Relaxed structures: R-3m PdCoO2(01-12) on P63/mmc Cr2AlC(10-10)

2 cells of PdCoO2(01-12) on 1 of Cr2AlC(10-10), with [2-1-10] along [1-210]; the film is strained by +2.8% and +0.3% in the plane and −1.1% along its normal. The learned potential PET-MAD placed the film on the substrate, for up to three pairs of terminations. DFT then relaxed up to 6 Å on each side of the interface, with the rest of the substrate held and the rest of the film rigid, and the same atoms of each slab alone.

The strained slab of R-3m PdCoO2(01-12) alone (10 Co, 20 O and 10 Pd atoms), relaxed in r2SCAN+rVV10:
40
Lattice="2.8242 0 0 0 12.6033 0 0 0 24" pbc="T T F"
O 1.41 6.251 6.919
O 1.41 12.553 6.919
Co 2.822 1.033 7.411
Pd 1.41 4.331 7.424
Co 2.822 7.334 7.411
Pd 1.41 10.632 7.424
O 1.41 2.296 7.812
O 1.41 8.598 7.812
O 2.822 0.71 9.218
O 2.822 7.012 9.218
Co 1.41 1.895 9.67
Pd 2.822 5.042 9.7
Co 1.41 8.197 9.67
Pd 2.822 11.344 9.7
O 2.822 3.074 10.164
O 2.822 9.376 10.164
O 1.409 1.454 11.516
O 1.409 7.756 11.516
Co 2.822 2.634 12.002
Pd 1.409 5.783 11.999
Co 2.822 8.936 12.002
Pd 1.409 12.085 11.999
O 1.41 3.81 12.494
O 1.41 10.111 12.494
O 2.822 2.194 13.836
O 2.822 8.496 13.836
Pd 2.823 0.224 14.294
Co 1.409 3.369 14.334
Pd 2.823 6.526 14.294
Co 1.409 9.67 14.334
O 2.822 4.55 14.789
O 2.822 10.851 14.789
O 1.408 2.971 16.213
O 1.408 9.273 16.213
Pd 1.412 0.933 16.569
Co 2.82 4.236 16.593
Pd 1.412 7.235 16.569
Co 2.82 10.538 16.593
O 1.407 5.316 17.082
O 1.407 11.617 17.082
